Relaxed structures: Fm-3m SrF2(110) on I-42d AgAlSe2(101)

3 cells of SrF2(110) on 2 of AgAlSe2(101), with [001] along [010]; the film is strained by +3.5% and +1.3% in the plane and −2.1% along its normal. The learned potential PET-MAD placed the film on the substrate, for up to three pairs of terminations. DFT then relaxed up to 6 Å on each side of the interface, with the rest of the substrate held and the rest of the film rigid, and the same atoms of each slab alone.

The interface (16 Ag, 16 Al, 54 F, 32 Se and 27 Sr atoms), relaxed in r2SCAN+rVV10:
145
Lattice="5.9761 0 0 0 12.4091 0 0 0 51.2" pbc="T T F"
Se 3.868 2.917 6.607
Se 0.88 9.122 6.607
Ag 5.735 1.438 7.203
Ag 2.747 7.642 7.203
Ag 5.642 4.197 7.98
Ag 2.654 10.402 7.98
Se 1.631 0.427 8.467
Se 4.619 6.631 8.467
Al 3.069 2.38 8.751
Al 0.081 8.584 8.751
Se 1.736 4.245 9.53
Se 4.724 10.45 9.53
Al 2.989 6.187 10.175
Al 0.001 12.392 10.175
Se 4.474 1.778 10.63
Se 1.486 7.982 10.63
Ag 0 3.775 11.475
Ag 2.988 9.979 11.475
Se 4.264 5.686 12.13
Se 1.276 11.89 12.13
Ag 2.988 1.392 12.785
Ag 0 7.597 12.785
Se 1.494 3.408 13.63
Se 4.482 9.613 13.63
Al 2.988 5.214 14.094
Al 0 11.418 14.094
Se 4.7 0.92 14.749
Se 1.712 7.125 14.749
Al 0 2.831 15.403
Al 2.988 9.036 15.403
Se 4.482 4.637 15.867
Se 1.494 10.842 15.867
Ag 2.988 0.448 16.713
Ag 0 6.653 16.713
Se 1.276 2.359 17.367
Se 4.264 8.564 17.367
Ag 2.988 4.27 18.022
Ag 0 10.475 18.022
Se 4.482 0.082 18.868
Se 1.494 6.286 18.868
Al 0 1.887 19.331
Al 2.988 8.092 19.331
Se 4.7 3.798 19.986
Se 1.712 10.003 19.986
Al 0 5.709 20.641
Al 2.988 11.914 20.641
Se 1.494 1.311 21.105
Se 4.482 7.515 21.105
Ag 2.966 3.333 22.031
Ag 0.076 9.488 22.018
Se 1.301 5.324 22.586
Se 4.248 11.362 22.588
Ag 0.221 0.551 23.311
Ag 3.207 7.1 23.397
Se 4.752 2.783 23.878
Se 1.535 9.04 24.156
Al 5.95 4.806 24.521
Al 3.07 10.851 24.611
Al 2.684 2.41 24.852
Se 1.768 0.327 25.398
Se 4.64 6.512 25.516
Al 5.887 8.534 25.873
Se 1.636 4.083 26.033
Se 4.579 10.433 26.363
F 0.777 8.287 27.348
Sr 2.055 10.632 28.628
F 3.341 0.242 28.683
F 3.394 4.212 28.699
Sr 2.06 6.21 28.651
F 0.595 0.151 28.783
Sr 1.892 2.221 28.789
F 0.621 4.312 28.944
F 3.107 8.399 28.872
F 0.434 10.289 30.446
Sr 4.9 0.156 30.546
F 0.454 6.605 30.463
Sr 4.883 4.257 30.604
F 3.429 10.538 30.64
F 0.362 2.195 30.702
F 3.411 2.211 30.698
F 3.448 6.305 30.668
Sr 4.772 8.428 30.659
F 0.387 0.089 32.589
F 3.338 0.136 32.619
Sr 1.877 2.208 32.645
F 0.393 4.337 32.601
F 3.326 4.288 32.635
Sr 1.851 6.359 32.608
F 0.346 8.431 32.63
F 3.311 8.425 32.611
Sr 1.853 10.49 32.605
Sr 4.843 0.148 34.61
F 0.344 2.217 34.61
F 3.366 2.215 34.61
Sr 4.843 4.284 34.61
F 0.344 6.354 34.61
F 3.366 6.352 34.61
Sr 4.843 8.421 34.61
F 0.344 10.49 34.61
F 3.366 10.488 34.61
F 0.378 0.147 36.609
F 3.332 0.149 36.609
Sr 1.855 2.216 36.609
F 0.378 4.283 36.609
F 3.332 4.285 36.609
Sr 1.855 6.353 36.609
F 0.378 8.42 36.609
F 3.332 8.422 36.609
Sr 1.855 10.489 36.609
Sr 4.843 0.148 38.608
F 0.344 2.217 38.608
F 3.366 2.215 38.608
Sr 4.843 4.284 38.608
F 0.344 6.354 38.608
F 3.366 6.352 38.608
Sr 4.843 8.421 38.608
F 0.344 10.49 38.608
F 3.366 10.488 38.608
F 0.376 0.147 40.62
F 3.339 0.147 40.62
Sr 1.856 2.217 40.581
F 0.376 4.283 40.62
F 3.339 4.283 40.62
Sr 1.856 6.354 40.581
F 0.376 8.42 40.62
F 3.339 8.42 40.62
Sr 1.856 10.49 40.581
F 0.339 2.215 42.582
F 3.37 2.214 42.581
F 3.37 6.35 42.581
F 0.339 6.351 42.582
F 0.339 10.487 42.582
F 3.37 10.486 42.581
Sr 4.843 0.146 42.687
Sr 4.843 4.282 42.687
Sr 4.843 8.418 42.687
Sr 1.856 2.212 44.44
Sr 1.856 6.348 44.44
Sr 1.856 10.485 44.44
F 0.488 0.144 44.58
F 3.225 0.144 44.579
F 0.488 4.281 44.58
F 3.225 4.281 44.579
F 0.488 8.417 44.58
F 3.225 8.417 44.579

The strained slab of Fm-3m SrF2(110) alone (54 F and 27 Sr atoms), relaxed in r2SCAN+rVV10:
81
Lattice="5.9761 0 0 0 12.4091 0 0 0 30.24" pbc="T T F"
F 0.483 0.14 7.149
F 3.22 0.14 7.149
F 0.483 4.276 7.149
F 3.22 4.276 7.149
F 0.483 8.412 7.149
F 3.22 8.412 7.149
Sr 1.852 2.208 7.288
Sr 1.852 6.344 7.288
Sr 1.852 10.48 7.288
Sr 4.839 0.142 9.042
Sr 4.839 4.278 9.042
Sr 4.839 8.414 9.042
F 0.336 2.21 9.148
F 3.366 2.209 9.147
F 0.336 6.346 9.148
F 3.366 6.346 9.147
F 0.336 10.482 9.148
F 3.366 10.482 9.147
F 0.369 0.142 11.11
F 3.332 0.142 11.11
Sr 1.851 2.211 11.147
F 0.369 4.279 11.11
F 3.332 4.279 11.11
Sr 1.851 6.347 11.147
F 0.369 8.415 11.11
F 3.332 8.415 11.11
Sr 1.851 10.484 11.147
Sr 4.838 0.143 13.121
F 0.339 2.212 13.12
F 3.361 2.211 13.121
Sr 4.838 4.28 13.121
F 0.339 6.349 13.12
F 3.361 6.347 13.121
Sr 4.838 8.416 13.121
F 0.339 10.485 13.12
F 3.361 10.483 13.121
F 0.373 0.142 15.12
F 3.327 0.144 15.119
Sr 1.85 2.212 15.12
F 0.373 4.279 15.12
F 3.327 4.281 15.119
Sr 1.85 6.348 15.12
F 0.373 8.415 15.12
F 3.327 8.417 15.119
Sr 1.85 10.484 15.12
Sr 4.838 0.143 17.119
F 0.339 2.212 17.119
F 3.361 2.211 17.119
Sr 4.838 4.28 17.119
F 0.339 6.349 17.119
F 3.361 6.347 17.119
Sr 4.838 8.416 17.119
F 0.339 10.485 17.119
F 3.361 10.483 17.119
F 0.371 0.142 19.131
F 3.334 0.142 19.131
Sr 1.851 2.213 19.091
F 0.371 4.279 19.131
F 3.334 4.279 19.131
Sr 1.851 6.349 19.091
F 0.371 8.415 19.131
F 3.334 8.415 19.131
Sr 1.851 10.485 19.091
F 0.334 2.21 21.093
F 3.365 2.209 21.092
F 0.334 6.346 21.093
F 3.365 6.345 21.092
F 0.334 10.482 21.093
F 3.365 10.482 21.092
Sr 4.838 0.141 21.197
Sr 4.838 4.277 21.197
Sr 4.838 8.414 21.197
Sr 1.851 2.207 22.951
Sr 1.851 6.344 22.951
Sr 1.851 10.48 22.951
F 0.483 0.14 23.091
F 3.22 0.14 23.09
F 0.483 4.276 23.091
F 3.22 4.276 23.09
F 0.483 8.412 23.091
F 3.22 8.412 23.09

The interface (16 Ag, 16 Al, 54 F, 32 Se and 27 Sr atoms), relaxed in r2SCAN+rVV10:
145
Lattice="5.9761 0 0 0 12.4091 0 0 0 51.2" pbc="T T F"
Se 1.581 0.528 6.716
Se 4.569 6.733 6.716
Se 1.657 4.367 7.54
Se 4.645 10.572 7.54
Al 2.615 2.254 7.825
Al 5.603 8.458 7.825
Al 3.016 6.144 8.377
Al 0.028 12.348 8.377
Se 4.627 1.885 8.964
Se 1.639 8.09 8.964
Ag 0.173 3.979 9.669
Ag 3.161 10.183 9.669
Se 4.255 5.691 10.396
Se 1.267 11.896 10.396
Ag 3 1.404 10.983
Ag 0.012 7.609 10.983
Se 1.494 3.408 11.886
Se 4.482 9.613 11.886
Al 2.988 5.214 12.35
Al 0 11.418 12.35
Se 4.7 0.92 13.005
Se 1.712 7.125 13.005
Al 0 2.831 13.659
Al 2.988 9.036 13.659
Se 4.482 4.637 14.123
Se 1.494 10.842 14.123
Ag 2.988 0.448 14.969
Ag 0 6.653 14.969
Se 1.276 2.359 15.623
Se 4.264 8.564 15.623
Ag 2.988 4.27 16.278
Ag 0 10.475 16.278
Se 4.482 0.082 17.124
Se 1.494 6.286 17.124
Al 0 1.887 17.587
Al 2.988 8.092 17.587
Se 4.7 3.798 18.242
Se 1.712 10.003 18.242
Al 0 5.709 18.897
Al 2.988 11.914 18.897
Se 1.494 1.311 19.36
Se 4.482 7.515 19.36
Ag 2.988 3.326 20.206
Ag 0 9.531 20.206
Se 1.276 5.237 20.861
Se 4.264 11.442 20.861
Ag 3.01 7.122 21.541
Ag 0.061 0.864 21.559
Se 4.56 2.955 22.242
Se 1.457 9.125 22.381
Al 3.006 10.884 22.802
Al 0.037 4.732 22.858
Se 1.862 0.47 23.428
Se 4.702 6.644 23.513
Al 3.133 2.436 24.061
Al 0.048 8.527 24.253
Se 1.537 4.138 24.64
Se 4.539 10.441 24.592
Ag 5.755 0.378 24.858
Ag 2.614 6.587 25.049
Ag 2.543 9.802 25.996
Se 4.205 1.993 26.075
Se 0.884 7.964 26.357
Ag 0.845 2.386 26.629
F 2.57 10.357 28.401
F 2.267 2.125 28.462
F 2.61 6.144 28.56
F 5.335 6.102 28.599
Sr 4.037 8.182 28.589
F 5.304 10.34 28.564
Sr 3.972 12.374 28.618
Sr 3.946 4.119 28.653
F 5.281 2.042 28.789
Sr 0.996 6.172 30.428
Sr 0.982 10.305 30.399
F 5.512 8.238 30.506
F 2.498 8.273 30.468
F 2.464 12.397 30.491
F 5.487 12.351 30.548
Sr 0.957 2.041 30.558
F 2.458 4.079 30.555
F 5.486 4.123 30.574
F 2.502 2.027 32.529
F 5.428 2.033 32.539
Sr 3.975 4.124 32.536
F 2.496 6.19 32.49
F 5.454 6.19 32.507
Sr 3.978 8.248 32.506
F 2.486 10.315 32.479
F 5.46 10.3 32.491
Sr 3.972 12.362 32.524
Sr 0.986 2.04 34.504
F 2.462 4.109 34.504
F 5.485 4.107 34.504
Sr 0.986 6.176 34.504
F 2.462 8.245 34.504
F 5.485 8.243 34.504
Sr 0.986 10.312 34.504
F 2.462 12.381 34.504
F 5.485 12.38 34.504
F 2.497 2.039 36.503
F 5.451 2.041 36.503
Sr 3.974 4.108 36.503
F 2.497 6.175 36.503
F 5.451 6.177 36.503
Sr 3.974 8.244 36.503
F 2.497 10.311 36.503
F 5.451 10.313 36.503
Sr 3.974 12.38 36.503
Sr 0.986 2.04 38.502
F 2.462 4.109 38.502
F 5.485 4.107 38.502
Sr 0.986 6.176 38.502
F 2.462 8.245 38.502
F 5.485 8.243 38.502
Sr 0.986 10.312 38.502
F 2.462 12.381 38.502
F 5.485 12.38 38.502
F 2.495 2.039 40.514
F 5.457 2.039 40.514
Sr 3.974 4.109 40.475
F 2.495 6.175 40.514
F 5.457 6.175 40.514
Sr 3.974 8.245 40.475
F 2.495 10.311 40.514
F 5.457 10.311 40.514
Sr 3.974 12.382 40.475
F 2.457 4.106 42.476
F 5.488 4.105 42.475
F 2.457 8.242 42.476
F 5.488 8.242 42.475
F 2.457 12.379 42.476
F 5.488 12.378 42.475
Sr 0.986 2.037 42.581
Sr 0.986 6.174 42.581
Sr 0.986 10.31 42.581
Sr 3.974 4.104 44.334
Sr 3.974 8.24 44.334
Sr 3.974 12.376 44.334
F 2.606 2.036 44.474
F 5.343 2.036 44.473
F 2.606 6.172 44.474
F 5.343 6.172 44.473
F 2.606 10.309 44.474
F 5.343 10.309 44.473
